Relaxed crystal structures

Ta2Nb3C4 (C2/m), relaxed in r2SCAN:
{"group": "C2/m", "cell": {"a": 10.423, "b": 3.164, "c": 7.719, "beta": 120}, "sites": [["Ta", "4i", 0.3959, 0, 0.6084], ["Nb", "2a", 0, 0, 0], ["Nb", "4i", 0.2053, 0, 0.8045], ["C", "4i", 0.1994, 0, 0.3062], ["C", "4i", 0.3987, 0, 0.0999]]}

Nb3CuC2S2 (P3m1), relaxed in r2SCAN:
{"group": "P3m1", "cell": {"a": 3.218, "c": 12.03}, "sites": [["Nb", "1a", 0, 0, 0], ["C", "1c", "2/3", "1/3", 0.1085], ["Nb", "1b", "1/3", "2/3", 0.2141], ["S", "1c", "2/3", "1/3", 0.3559], ["Cu", "1b", "1/3", "2/3", 0.4711], ["S", "1b", "1/3", "2/3", 0.6525], ["Nb", "1c", "2/3", "1/3", 0.789], ["C", "1b", "1/3", "2/3", 0.8951]]}

Nb3PbC2S2 (R-3m), relaxed in r2SCAN:
{"group": "R-3m", "cell": {"a": 3.231, "c": 42.738}, "sites": [["Nb", "3a", 0, 0, 0], ["Nb", "6c", 0, 0, 0.2736], ["C", "6c", 0, 0, 0.3632], ["S", "6c", 0, 0, 0.4313], ["Pb", "3b", 0, 0, 0.5]]}

NaNb9C6S6 (P-31m), relaxed in r2SCAN:
{"group": "P-31m", "cell": {"a": 5.546, "c": 12.823}, "sites": [["Nb", "1a", 0, 0, 0], ["Nb", "2c", "1/3", "2/3", 0], ["C", "6k", 0.3336, 0, 0.1001], ["Nb", "6k", 0.6671, 0, 0.1997], ["S", "6k", 0.3345, 0, 0.3289], ["Na", "1b", 0, 0, 0.5]]}

NaNb9C6Se6 (P-31m), relaxed in r2SCAN:
{"group": "P-31m", "cell": {"a": 5.624, "c": 13.28}, "sites": [["Nb", "1a", 0, 0, 0], ["Nb", "2c", "1/3", "2/3", 0], ["C", "6k", 0.3338, 0, 0.0967], ["Nb", "6k", 0.6675, 0, 0.1889], ["Se", "6k", 0.3349, 0, 0.3254], ["Na", "1b", 0, 0, 0.5]]}

CsNb9C6Se6 (P-31m), relaxed in r2SCAN:
{"group": "P-31m", "cell": {"a": 5.628, "c": 14.818}, "sites": [["Nb", "1a", 0, 0, 0], ["Nb", "2c", "1/3", "2/3", 0], ["C", "6k", 0.334, 0, 0.0865], ["Nb", "6k", 0.6675, 0, 0.1695], ["Se", "6k", 0.3354, 0, 0.2914], ["Cs", "1b", 0, 0, 0.5]]}

CsNb12C8Se8 (P-3m1), relaxed in r2SCAN:
{"group": "P-3m1", "cell": {"a": 6.494, "c": 14.932}, "sites": [["Nb", "1a", 0, 0, 0], ["Nb", "3e", 0.5, 0, 0], ["C", "2d", "1/3", "2/3", 0.0859], ["C", "6i", 0.8333, 0.1667, 0.0859], ["Nb", "2d", "1/3", "2/3", 0.832], ["Nb", "6i", 0.167, 0.833, 0.1682], ["Se", "2d", "1/3", "2/3", 0.29], ["Se", "6i", 0.8328, 0.1672, 0.2891], ["Cs", "1b", 0, 0, 0.5]]}

KNb12C8Se8 (P-3m1), relaxed in r2SCAN:
{"group": "P-3m1", "cell": {"a": 6.493, "c": 14.198}, "sites": [["Nb", "1a", 0, 0, 0], ["Nb", "3e", 0.5, 0, 0], ["C", "2d", "1/3", "2/3", 0.0902], ["C", "6i", 0.8332, 0.1668, 0.0904], ["Nb", "2d", "1/3", "2/3", 0.823], ["Nb", "6i", 0.167, 0.833, 0.1768], ["Se", "2d", "1/3", "2/3", 0.3048], ["Se", "6i", 0.8329, 0.1671, 0.3041], ["K", "1b", 0, 0, 0.5]]}

KNb12C8Se8 (P63/mmc), relaxed in r2SCAN:
{"group": "P6_3/mmc", "cell": {"a": 6.493, "c": 28.304}, "sites": [["Nb", "2a", 0, 0, 0], ["Nb", "6g", 0.5, 0, 0], ["C", "4f", "1/3", "2/3", 0.0453], ["C", "12k", 0.8333, 0.6666, 0.0454], ["Nb", "4f", "1/3", "2/3", 0.9114], ["Nb", "12k", 0.1672, 0.3344, 0.0886], ["Se", "4f", "1/3", "2/3", 0.153], ["Se", "12k", 0.8341, 0.6682, 0.1525], ["K", "2d", "1/3", "2/3", 0.75]]}

KNb12C8Se8 (P3m1), relaxed in r2SCAN:
{"group": "P3m1", "cell": {"a": 6.57, "c": 14.003}, "sites": [["Nb", "1a", 0, 0, 0], ["Nb", "3d", 0.4999, 0.5001, 0.0001], ["C", "1b", "1/3", "2/3", 0.088], ["C", "3d", 0.8333, 0.1667, 0.0879], ["Nb", "1c", "2/3", "1/3", 0.1697], ["Nb", "3d", 0.1664, 0.8336, 0.1696], ["Se", "1a", 0, 0, 0.2983], ["Se", "3d", 0.5004, 0.4996, 0.298], ["K", "1b", "1/3", "2/3", 0.4992], ["Se", "1c", "2/3", "1/3", 0.6913], ["Se", "3d", 0.1659, 0.8341, 0.6924], ["Nb", "1b", "1/3", "2/3", 0.8216], ["Nb", "3d", 0.8326, 0.1674, 0.8218], ["C", "1c", "2/3", "1/3", 0.9041], ["C", "3d", 0.1666, 0.8334, 0.9038]]}

KNb12C8Se8 (P3m1), relaxed in r2SCAN:
{"group": "P3m1", "cell": {"a": 6.67, "c": 13.728}, "sites": [["Nb", "1a", 0, 0, 0], ["Nb", "3d", 0.5001, 0.4999, -0.0003], ["C", "1b", "1/3", "2/3", 0.094], ["C", "3d", 0.8331, 0.1669, 0.0936], ["Nb", "1c", "2/3", "1/3", 0.1697], ["Nb", "3d", 0.1662, 0.8338, 0.1697], ["Se", "1a", 0, 0, 0.3014], ["Se", "3d", 0.5005, 0.4995, 0.3009], ["K", "1b", "1/3", "2/3", 0.5006], ["Se", "1a", 0, 0, 0.6979], ["Se", "3d", 0.5007, 0.4993, 0.6987], ["Nb", "1b", "1/3", "2/3", 0.83], ["Nb", "3d", 0.834, 0.166, 0.8297], ["C", "1c", "2/3", "1/3", 0.9053], ["C", "3d", 0.1667, 0.8333, 0.9059]]}

NaNb9C6S6 (P31m), relaxed in r2SCAN:
{"group": "P31m", "cell": {"a": 5.697, "c": 12.412}, "sites": [["Nb", "3c", 0.3335, 0, 0], ["C", "1a", 0, 0, 0.1042], ["C", "2b", "1/3", "2/3", 0.1038], ["Nb", "3c", 0.6662, 0, 0.1927], ["S", "3c", 0.3342, 0, 0.3252], ["Na", "1a", 0, 0, 0.5002], ["S", "3c", 0.3346, 0, 0.6748], ["Nb", "1a", 0, 0, 0.8077], ["Nb", "2b", "1/3", "2/3", 0.8071], ["C", "3c", 0.6668, 0, 0.8961]]}

KHf4Nb8C8Se8 (P3m1), relaxed in r2SCAN:
{"group": "P3m1", "cell": {"a": 6.686, "c": 13.908}, "sites": [["Hf", "1a", 0, 0, 0], ["Hf", "3d", 0.5, 0.5, -0.0003], ["C", "1b", "1/3", "2/3", 0.0975], ["C", "3d", 0.8332, 0.1668, 0.0973], ["Nb", "1c", "2/3", "1/3", 0.1754], ["Nb", "3d", 0.1664, 0.8336, 0.1755], ["Se", "1a", 0, 0, 0.304], ["Se", "3d", 0.5006, 0.4994, 0.3037], ["K", "1b", "1/3", "2/3", 0.5005], ["Se", "1a", 0, 0, 0.6953], ["Se", "3d", 0.5007, 0.4993, 0.696], ["Nb", "1b", "1/3", "2/3", 0.8243], ["Nb", "3d", 0.8341, 0.1659, 0.8241], ["C", "1c", "2/3", "1/3", 0.902], ["C", "3d", 0.1667, 0.8333, 0.9024]]}
